Relaxed structures from a DFT study of Sn on Ru's site at the intrinsic stacking fault on (111) in Ru (Fm-3m)

They can include metastable forms, forms that only their symmetry keeps from distorting, and reference structures, such as a clean host or a free molecule. Many lattices were held, and may come from another functional. Learned potentials proposed many of the starting structures, and made any amorphous part.

A periodic cell with the fault and a point defect at one site (131 Ru and 1 Sn atoms), relaxed in r2SCAN:
132
Lattice="8.0307 -4.6366 0 0 9.2731 0 0 0 23.9451" pbc="T T T"
Ru 6.691 -2.318 0.046
Ru 0.001 0 0.045
Ru 2.676 0 0.045
Ru 5.355 0 0.042
Ru 8.03 0.001 0.042
Ru 1.338 2.317 0.045
Ru 4.016 2.319 0.046
Ru 6.692 2.317 0.042
Ru 2.678 4.637 0.042
Ru 5.353 4.637 0.042
Ru 1.338 6.954 0.046
Ru 4.016 6.954 0.042
Ru 5.357 -3.091 2.225
Ru 1.338 -0.773 2.221
Ru 4.013 -0.772 2.224
Ru 6.694 -0.776 2.225
Ru 0 1.545 2.221
Ru 2.677 1.545 2.221
Ru 5.351 1.546 2.225
Ru 1.338 3.861 2.224
Ru 4.014 3.861 2.225
Ru 6.694 3.865 2.224
Ru 0.002 6.185 2.225
Ru 2.675 6.185 2.225
Ru 5.343 -1.539 4.403
Ru 8.028 -1.542 4.404
Ru 1.338 0.773 4.414
Ru 4.02 0.773 4.404
Ru 6.692 0.773 4.425
Ru 2.68 3.095 4.404
Ru 5.365 3.097 4.403
Ru 8.029 3.087 4.404
Ru 1.338 5.397 4.403
Ru 4.015 5.409 4.425
Ru 6.688 5.41 4.404
Ru 2.679 7.723 4.404
Ru 6.689 -2.317 6.596
Ru 0.007 0.004 6.582
Ru 2.67 0.004 6.582
Ru 5.36 0.002 6.577
Ru 8.026 0.004 6.577
Ru 1.338 2.31 6.582
Ru 4.018 2.32 6.596
Ru 6.691 2.312 6.577
Ru 2.682 4.641 6.577
Ru 5.347 4.639 6.577
Ru 4.017 6.948 6.577
Ru 1.338 6.951 6.596
Ru 7.962 -3.051 8.697
Ru 2.746 1.585 8.697
Ru 1.338 8.42 8.697
Ru 5.359 -3.077 8.791
Ru 4.011 -0.77 8.805
Ru 6.683 -0.784 8.791
Ru 5.349 1.559 8.791
Ru 1.338 3.859 8.805
Ru 4.024 3.852 8.791
Ru 6.696 3.866 8.805
Ru 0.014 6.18 8.791
Ru 2.663 6.18 8.791
Sn 1.338 0.773 10.891
Ru 5.356 -1.547 10.97
Ru 8.015 -1.499 10.962
Ru 4.063 0.763 10.962
Ru 6.692 0.773 10.966
Ru 2.693 3.137 10.962
Ru 5.352 3.09 10.97
Ru 7.999 3.054 10.962
Ru 1.338 5.412 10.97
Ru 4.015 5.409 10.966
Ru 6.644 5.4 10.962
Ru 2.709 7.691 10.962
Ru 5.35 -3.089 13.084
Ru 8.012 -3.08 13.142
Ru 4.015 -0.772 13.082
Ru 6.689 -0.771 13.084
Ru 5.358 1.548 13.084
Ru 2.695 1.556 13.142
Ru 1.338 3.863 13.082
Ru 4.019 3.866 13.084
Ru 6.693 3.864 13.082
Ru 0 6.178 13.084
Ru 2.677 6.178 13.084
Ru 1.338 8.479 13.142
Ru 5.358 -1.548 15.237
Ru 1.338 0.773 15.214
Ru 6.692 0.773 15.247
Ru 5.35 3.089 15.237
Ru 1.338 5.414 15.237
Ru 4.015 5.409 15.247
Ru 6.681 -3.848 15.258
Ru 8.011 -1.544 15.258
Ru 4.027 0.789 15.258
Ru 2.696 3.093 15.258
Ru 0.008 7.71 15.258
Ru 2.669 7.71 15.258
Ru 6.698 -2.321 17.447
Ru 4.01 2.315 17.447
Ru 1.338 6.961 17.447
Ru 4.016 -2.316 17.451
Ru 2.684 -0.004 17.456
Ru 5.352 -0.002 17.451
Ru 1.338 2.327 17.456
Ru 6.692 2.321 17.451
Ru 0.002 4.636 17.451
Ru 2.674 4.636 17.451
Ru 5.356 4.635 17.451
Ru 8.024 4.632 17.456
Ru 1.338 -0.77 19.621
Ru 4.016 -0.773 19.618
Ru 6.692 -0.771 19.623
Ru 0.003 1.544 19.621
Ru 2.674 1.544 19.621
Ru 5.355 1.545 19.623
Ru 8.03 1.545 19.623
Ru 1.338 3.864 19.618
Ru 4.016 3.865 19.623
Ru 6.692 3.864 19.618
Ru 2.678 6.181 19.623
Ru 5.353 6.182 19.623
Ru 6.693 -3.863 21.806
Ru 2.676 -1.545 21.806
Ru 5.355 -1.546 21.809
Ru 1.338 0.773 21.803
Ru 4.015 0.774 21.806
Ru 6.692 0.773 21.805
Ru 0 3.09 21.806
Ru 2.677 3.09 21.806
Ru 5.353 3.091 21.809
Ru 1.338 5.41 21.809
Ru 4.015 5.409 21.805
Ru 0.001 7.728 21.806

A periodic cell with the fault and a point defect at one site (131 Ru and 1 Sn atoms), relaxed in r2SCAN:
132
Lattice="8.0307 -4.6366 0 0 9.2731 0 0 0 23.9451" pbc="T T T"
Ru 4.014 -2.317 0.039
Ru 6.694 -2.318 0.039
Ru 0.002 0.001 0.039
Ru 2.677 0 0.039
Ru 5.351 0.001 0.039
Ru 1.338 2.318 0.039
Ru 4.016 2.318 0.039
Ru 6.691 2.319 0.039
Ru 0 4.635 0.039
Ru 2.677 4.634 0.039
Ru 5.354 4.635 0.039
Ru 1.34 6.956 0.039
Ru 5.354 -3.091 2.239
Ru 8.027 -3.092 2.214
Ru 4.018 -0.775 2.214
Ru 6.684 -0.768 2.216
Ru 2.677 1.546 2.221
Ru 5.357 1.545 2.214
Ru 1.338 3.867 2.214
Ru 4.016 3.867 2.214
Ru 6.701 3.869 2.216
Ru 0 6.182 2.239
Ru 2.677 6.172 2.216
Ru 1.336 8.498 2.214
Ru 6.686 -3.858 4.403
Ru 5.352 -1.554 4.403
Ru 8.023 -1.541 4.421
Ru 1.342 0.775 4.405
Ru 4.012 0.775 4.405
Ru 6.699 0.778 4.403
Ru 2.677 3.087 4.405
Ru 5.361 3.095 4.421
Ru 1.331 5.412 4.403
Ru 4.023 5.412 4.403
Ru 0.001 7.719 4.403
Ru 2.677 7.719 4.421
Ru 2.677 -0.06 6.504
Ru 1.287 2.348 6.504
Ru 4.067 2.348 6.504
Ru 6.703 -2.307 6.587
Ru 0.017 0.01 6.611
Ru 5.337 0.01 6.611
Ru 8.026 -0.015 6.587
Ru 6.682 2.33 6.587
Ru 2.677 4.617 6.611
Ru 5.359 4.622 6.587
Ru 1.354 6.958 6.587
Ru 4 6.958 6.587
Sn 2.677 1.546 8.736
Ru 5.354 -3.091 8.808
Ru 7.942 -3.101 8.795
Ru 4.069 -0.845 8.795
Ru 6.69 -0.772 8.805
Ru 5.443 1.535 8.795
Ru 1.303 3.946 8.795
Ru 4.051 3.946 8.795
Ru 6.694 3.865 8.805
Ru 0 6.182 8.808
Ru 2.677 6.18 8.805
Ru 1.285 8.429 8.795
Ru 2.677 -1.537 10.966
Ru 5.355 -1.547 10.976
Ru 1.324 0.765 11.024
Ru 4.029 0.765 11.024
Ru 6.694 0.772 10.976
Ru 0.007 3.087 10.966
Ru 2.677 3.107 11.024
Ru 5.347 3.087 10.966
Ru 8.029 3.09 10.976
Ru 1.338 5.411 10.976
Ru 4.016 5.411 10.976
Ru 6.691 5.409 10.976
Ru 5.354 -3.091 13.085
Ru 8.022 -3.09 13.091
Ru 4.019 -0.78 13.091
Ru 6.696 -0.775 13.073
Ru 2.677 1.546 13.093
Ru 5.362 1.546 13.091
Ru 1.334 3.871 13.091
Ru 4.02 3.871 13.091
Ru 6.688 3.861 13.073
Ru 0 6.182 13.085
Ru 2.677 6.187 13.073
Ru 1.335 8.493 13.091
Ru 2.677 -1.539 15.229
Ru 5.356 -1.542 15.246
Ru 1.332 0.769 15.242
Ru 4.022 0.769 15.242
Ru 6.691 0.77 15.246
Ru 0.006 3.088 15.229
Ru 2.677 3.098 15.242
Ru 5.348 3.088 15.229
Ru 8.029 3.094 15.246
Ru 1.342 5.409 15.246
Ru 4.012 5.409 15.246
Ru 6.694 5.406 15.246
Ru 4.018 -2.319 17.448
Ru 6.691 -2.32 17.448
Ru 2.677 0.003 17.448
Ru 5.357 -0.002 17.447
Ru 1.341 2.317 17.448
Ru 4.012 2.317 17.448
Ru 6.694 2.316 17.448
Ru 0.001 4.639 17.448
Ru 2.677 4.64 17.447
Ru 5.353 4.639 17.448
Ru 8.028 4.635 17.447
Ru 1.336 6.954 17.448
Ru 5.354 -3.091 19.61
Ru 1.34 -0.773 19.616
Ru 4.013 -0.773 19.616
Ru 6.694 -0.774 19.618
Ru 0.001 1.547 19.616
Ru 2.677 1.546 19.612
Ru 5.353 1.547 19.616
Ru 1.337 3.862 19.616
Ru 4.016 3.862 19.616
Ru 6.691 3.863 19.618
Ru 0 6.182 19.61
Ru 2.677 6.184 19.618
Ru 6.692 -3.863 21.803
Ru 5.354 -1.546 21.803
Ru 8.03 -1.545 21.806
Ru 1.337 0.772 21.804
Ru 4.016 0.772 21.804
Ru 6.693 0.773 21.803
Ru 2.677 3.092 21.804
Ru 5.355 3.092 21.806
Ru 1.338 5.409 21.803
Ru 4.016 5.409 21.803
Ru 0 7.727 21.803
Ru 2.677 7.726 21.806

A periodic cell with the fault and a point defect at one site (131 Ru and 1 Sn atoms), relaxed in r2SCAN:
132
Lattice="8.0307 -4.6366 0 0 9.2731 0 0 0 23.9451" pbc="T T T"
Ru 4.005 -2.312 0.032
Ru 6.692 -2.314 0.031
Ru 0 0 0.035
Ru 2.68 -0.002 0.031
Ru 1.338 2.322 0.031
Ru 4.026 2.324 0.032
Ru 6.689 2.316 0.031
Ru 0 4.625 0.032
Ru 5.35 4.635 0.031
Ru 1.342 6.953 0.031
Ru 5.354 0 0.052
Ru 2.677 4.637 0.052
Ru 5.351 -3.089 2.235
Ru 1.333 -0.769 2.219
Ru 4.024 -0.769 2.213
Ru 6.684 -0.767 2.213
Ru 0 1.539 2.219
Ru 2.68 1.547 2.235
Ru 5.353 1.536 2.213
Ru 1.346 3.869 2.213
Ru 4.007 3.868 2.213
Ru 6.698 3.867 2.219
Ru 0 6.179 2.235
Ru 2.678 6.173 2.213
Ru 6.642 -3.835 4.331
Ru 1.388 0.802 4.331
Ru 0 7.67 4.331
Ru 5.348 -1.559 4.411
Ru 2.66 -1.536 4.435
Ru 4.007 0.784 4.411
Ru 6.707 0.775 4.411
Ru 0 3.072 4.435
Ru 2.682 3.078 4.411
Ru 5.371 3.101 4.435
Ru 1.324 5.411 4.411
Ru 4.024 5.421 4.411
Ru 4.015 -2.318 6.591
Ru 6.647 -2.242 6.597
Sn 0 0 6.598
Ru 2.766 0.001 6.597
Ru 5.354 0 6.585
Ru 6.649 2.241 6.597
Ru 4.015 2.318 6.591
Ru 1.383 2.395 6.597
Ru 0 4.637 6.591
Ru 2.677 4.637 6.585
Ru 5.265 4.637 6.597
Ru 1.382 6.878 6.597
Ru 5.368 -3.099 8.795
Ru 3.998 -0.783 8.809
Ru 6.71 -0.783 8.809
Ru 2.662 1.537 8.795
Ru 5.354 1.566 8.809
Ru 1.321 3.854 8.809
Ru 4.033 3.854 8.809
Ru 0 6.199 8.795
Ru 2.677 6.202 8.809
Ru 1.389 -0.802 8.877
Ru 0 1.604 8.877
Ru 6.641 3.834 8.877
Ru 6.688 -3.861 10.977
Ru 2.684 -1.549 10.966
Ru 5.354 -1.546 10.973
Ru 1.343 0.775 10.977
Ru 4.015 0.773 10.973
Ru 6.693 0.773 10.973
Ru 0 3.099 10.966
Ru 2.677 3.091 10.973
Ru 5.347 3.087 10.966
Ru 1.338 5.41 10.973
Ru 4.016 5.409 10.973
Ru 0 7.722 10.977
Ru 5.354 -3.091 13.074
Ru 1.338 -0.773 13.083
Ru 4.016 -0.772 13.078
Ru 6.691 -0.772 13.078
Ru 0 1.545 13.083
Ru 2.676 1.545 13.074
Ru 5.354 1.544 13.078
Ru 1.339 3.864 13.078
Ru 4.014 3.864 13.078
Ru 6.692 3.864 13.083
Ru 0 6.183 13.074
Ru 2.677 6.181 13.078
Ru 6.696 -3.866 15.243
Ru 2.678 -1.546 15.233
Ru 5.35 -1.541 15.24
Ru 1.334 0.77 15.243
Ru 4.022 0.774 15.24
Ru 6.69 0.767 15.24
Ru 0 3.092 15.233
Ru 2.681 3.096 15.24
Ru 5.353 3.091 15.233
Ru 1.341 5.403 15.24
Ru 4.009 5.41 15.24
Ru 0 7.732 15.243
Ru 4.018 -2.32 17.442
Ru 6.691 -2.32 17.443
Ru 0 0 17.44
Ru 2.676 0.002 17.443
Ru 5.354 0 17.44
Ru 1.34 2.317 17.443
Ru 4.013 2.317 17.442
Ru 6.694 2.318 17.443
Ru 0 4.64 17.442
Ru 2.677 4.637 17.44
Ru 5.355 4.638 17.443
Ru 1.337 6.955 17.443
Ru 5.352 -3.09 19.613
Ru 1.339 -0.773 19.614
Ru 4.016 -0.772 19.613
Ru 6.691 -0.773 19.613
Ru 0 1.546 19.614
Ru 2.679 1.547 19.613
Ru 5.354 1.545 19.613
Ru 1.339 3.864 19.613
Ru 4.015 3.865 19.613
Ru 6.692 3.863 19.614
Ru 0 6.18 19.613
Ru 2.677 6.181 19.613
Ru 6.692 -3.864 21.8
Ru 2.676 -1.545 21.802
Ru 5.355 -1.548 21.8
Ru 1.338 0.773 21.8
Ru 4.013 0.773 21.8
Ru 6.694 0.775 21.8
Ru 0 3.09 21.802
Ru 2.676 3.089 21.8
Ru 5.354 3.091 21.802
Ru 1.337 5.411 21.8
Ru 4.018 5.41 21.8
Ru 0 7.728 21.8

A periodic cell with the fault and a point defect at one site (131 Ru and 1 Sn atoms), relaxed in r2SCAN:
132
Lattice="8.0307 -4.6366 0 0 9.2731 0 0 0 23.9451" pbc="T T T"
Ru 6.701 -2.309 0.035
Ru 8.027 -0.012 0.035
Ru 6.684 2.327 0.035
Ru 5.357 4.625 0.035
Ru 1.351 6.958 0.035
Ru 4.003 6.958 0.035
Ru 0.017 0.01 0.057
Ru 5.337 0.01 0.057
Ru 2.677 4.617 0.057
Ru 5.354 -3.091 2.229
Ru 7.941 -3.091 2.228
Ru 4.06 -0.85 2.228
Ru 6.693 -0.773 2.228
Sn 2.677 1.546 2.229
Ru 5.444 1.545 2.228
Ru 1.294 3.942 2.228
Ru 4.06 3.942 2.228
Ru 6.692 3.863 2.228
Ru 0 6.182 2.229
Ru 2.677 6.183 2.228
Ru 1.293 8.423 2.228
Ru 2.677 -1.527 4.408
Ru 5.356 -1.532 4.429
Ru 6.682 0.764 4.429
Ru 0.016 3.082 4.408
Ru 5.338 3.082 4.408
Ru 8.028 3.104 4.429
Ru 1.351 5.405 4.429
Ru 4.002 5.405 4.429
Ru 6.703 5.4 4.429
Ru 1.289 0.744 4.502
Ru 4.065 0.744 4.502
Ru 2.677 3.148 4.502
Ru 6.685 -2.32 6.607
Ru 2.677 0.005 6.604
Ru 5.358 -0.002 6.588
Ru 8.029 0.007 6.607
Ru 1.343 2.316 6.604
Ru 4.011 2.316 6.604
Ru 6.699 2.316 6.607
Ru 2.677 4.641 6.588
Ru 5.356 4.644 6.607
Ru 8.027 4.634 6.588
Ru 1.333 6.95 6.607
Ru 4.02 6.95 6.607
Ru 5.354 -3.091 8.792
Ru 8.028 -3.088 8.814
Ru 4.015 -0.776 8.814
Ru 6.702 -0.778 8.814
Ru 2.677 1.546 8.808
Ru 5.357 1.548 8.814
Ru 1.335 3.865 8.814
Ru 4.019 3.865 8.814
Ru 6.683 3.858 8.814
Ru 0 6.182 8.792
Ru 2.677 6.193 8.814
Ru 1.339 8.497 8.814
Ru 2.677 -1.546 10.968
Ru 5.355 -1.546 10.968
Ru 1.339 0.773 10.968
Ru 4.015 0.773 10.968
Ru 6.693 0.772 10.968
Ru 0 3.091 10.968
Ru 2.677 3.091 10.968
Ru 5.354 3.091 10.968
Ru 8.03 3.09 10.968
Ru 1.338 5.411 10.968
Ru 4.016 5.411 10.968
Ru 6.691 5.409 10.968
Ru 5.354 -3.091 13.07
Ru 1.338 -0.772 13.072
Ru 4.016 -0.772 13.072
Ru 6.692 -0.773 13.073
Ru 0.001 1.545 13.072
Ru 2.677 1.546 13.072
Ru 5.353 1.545 13.072
Ru 1.339 3.864 13.072
Ru 4.015 3.864 13.072
Ru 6.693 3.864 13.073
Ru 0 6.182 13.07
Ru 2.677 6.182 13.073
Ru 6.692 -3.863 15.233
Ru 5.353 -1.546 15.233
Ru 8.028 -1.544 15.234
Ru 1.338 0.772 15.234
Ru 4.016 0.772 15.234
Ru 6.692 0.774 15.233
Ru 2.677 3.092 15.234
Ru 5.356 3.093 15.234
Ru 1.337 5.409 15.233
Ru 4.017 5.409 15.233
Ru 0.001 7.727 15.233
Ru 2.677 7.725 15.234
Ru 4.014 -2.318 17.435
Ru 6.693 -2.317 17.435
Ru 0 0 17.437
Ru 2.677 0.001 17.437
Ru 5.353 0 17.437
Ru 1.339 2.318 17.437
Ru 4.015 2.318 17.437
Ru 6.691 2.319 17.435
Ru 0 4.635 17.435
Ru 2.677 4.636 17.437
Ru 5.354 4.635 17.435
Ru 1.34 6.955 17.435
Ru 5.354 -3.091 19.623
Ru 8.027 -3.093 19.601
Ru 4.018 -0.775 19.601
Ru 6.683 -0.767 19.601
Ru 2.677 1.546 19.606
Ru 5.357 1.544 19.601
Ru 1.338 3.867 19.601
Ru 4.016 3.867 19.601
Ru 6.702 3.869 19.601
Ru 0 6.182 19.623
Ru 2.677 6.171 19.601
Ru 1.335 8.498 19.601
Ru 5.355 -1.555 21.789
Ru 8.028 -1.544 21.81
Ru 1.344 0.776 21.795
Ru 4.01 0.776 21.795
Ru 6.701 0.776 21.789
Ru 2.677 3.084 21.795
Ru 5.356 3.093 21.81
Ru 8.029 3.081 21.789
Ru 1.331 5.416 21.789
Ru 4.023 5.416 21.789
Ru 6.683 5.413 21.789
Ru 2.677 7.725 21.81
Ru 2.677 -0.058 23.903
Ru 1.288 2.347 23.903
Ru 4.066 2.347 23.903

A periodic cell with the fault and a point defect at one site (131 Ru and 1 Sn atoms), relaxed in r2SCAN:
132
Lattice="8.0307 -4.6366 0 0 9.2731 0 0 0 23.9451" pbc="T T T"
Ru 4.015 -2.318 0.044
Ru 6.649 -2.243 0.044
Sn 0 0 0.044
Ru 2.764 0 0.044
Ru 5.354 0 0.044
Ru 6.649 2.243 0.044
Ru 4.015 2.318 0.044
Ru 1.382 2.394 0.044
Ru 0 4.637 0.044
Ru 2.677 4.637 0.044
Ru 5.267 4.637 0.044
Ru 1.382 6.879 0.044
Ru 5.371 -3.101 2.217
Ru 4.004 -0.783 2.239
Ru 6.707 -0.778 2.239
Ru 2.66 1.536 2.217
Ru 5.351 1.561 2.239
Ru 1.324 3.859 2.239
Ru 4.027 3.853 2.239
Ru 0 6.202 2.217
Ru 2.68 6.197 2.239
Ru 1.392 -0.803 2.315
Ru 0 1.607 2.315
Ru 6.639 3.833 2.315
Ru 6.699 -3.868 4.431
Ru 2.678 -1.546 4.419
Ru 5.353 -1.536 4.436
Ru 1.332 0.769 4.431
Ru 4.024 0.769 4.436
Ru 6.685 0.768 4.436
Ru 0 3.092 4.419
Ru 2.677 3.1 4.436
Ru 5.353 3.091 4.419
Ru 1.346 5.404 4.436
Ru 4.007 5.405 4.436
Ru 0 7.735 4.431
Ru 4.024 -2.323 6.608
Ru 6.689 -2.315 6.609
Ru 0 0 6.602
Ru 2.681 0.001 6.609
Ru 5.354 0 6.586
Ru 1.342 2.321 6.609
Ru 4.007 2.313 6.608
Ru 6.691 2.314 6.609
Ru 0 4.647 6.608
Ru 2.677 4.637 6.586
Ru 5.35 4.638 6.609
Ru 1.339 6.951 6.609
Ru 5.357 -3.093 8.806
Ru 1.339 -0.773 8.806
Ru 4.013 -0.774 8.807
Ru 6.694 -0.775 8.807
Ru 0 1.546 8.806
Ru 2.674 1.544 8.806
Ru 5.355 1.548 8.807
Ru 1.336 3.862 8.807
Ru 4.018 3.863 8.807
Ru 6.692 3.863 8.806
Ru 0 6.185 8.806
Ru 2.676 6.185 8.807
Ru 6.692 -3.864 10.965
Ru 2.677 -1.546 10.962
Ru 5.355 -1.545 10.966
Ru 1.339 0.773 10.965
Ru 4.015 0.772 10.966
Ru 6.691 0.773 10.966
Ru 0 3.091 10.962
Ru 2.676 3.092 10.966
Ru 5.354 3.091 10.962
Ru 1.339 5.41 10.966
Ru 4.015 5.408 10.966
Ru 0 7.727 10.965
Ru 5.354 -3.091 13.072
Ru 1.339 -0.773 13.069
Ru 4.015 -0.772 13.068
Ru 6.691 -0.773 13.068
Ru 0 1.546 13.069
Ru 2.677 1.546 13.072
Ru 5.355 1.545 13.068
Ru 1.339 3.863 13.068
Ru 4.015 3.865 13.068
Ru 6.692 3.864 13.069
Ru 0 6.182 13.072
Ru 2.676 6.182 13.068
Ru 6.692 -3.863 15.227
Ru 2.674 -1.544 15.227
Ru 5.355 -1.548 15.227
Ru 1.339 0.773 15.227
Ru 4.013 0.774 15.227
Ru 6.694 0.775 15.227
Ru 0 3.088 15.227
Ru 2.676 3.088 15.227
Ru 5.357 3.093 15.227
Ru 1.336 5.411 15.227
Ru 4.018 5.41 15.227
Ru 0 7.727 15.227
Ru 4.007 -2.313 17.425
Ru 6.691 -2.314 17.424
Ru 0 0 17.432
Ru 2.681 -0.001 17.424
Ru 5.354 0 17.447
Ru 1.339 2.322 17.424
Ru 4.024 2.323 17.425
Ru 6.689 2.315 17.424
Ru 0 4.627 17.425
Ru 2.677 4.637 17.447
Ru 5.35 4.635 17.424
Ru 1.342 6.952 17.424
Ru 5.353 -3.091 19.615
Ru 1.332 -0.769 19.602
Ru 4.024 -0.769 19.598
Ru 6.685 -0.768 19.598
Ru 0 1.538 19.602
Ru 2.678 1.546 19.615
Ru 5.353 1.536 19.598
Ru 1.346 3.869 19.598
Ru 4.007 3.868 19.598
Ru 6.699 3.868 19.602
Ru 0 6.181 19.615
Ru 2.677 6.173 19.598
Ru 6.639 -3.833 21.719
Ru 1.392 0.803 21.719
Ru 0 7.666 21.719
Ru 5.351 -1.561 21.794
Ru 2.66 -1.536 21.816
Ru 4.004 0.783 21.794
Ru 6.707 0.778 21.794
Ru 0 3.071 21.816
Ru 2.68 3.076 21.794
Ru 5.371 3.101 21.816
Ru 1.324 5.414 21.794
Ru 4.027 5.42 21.794
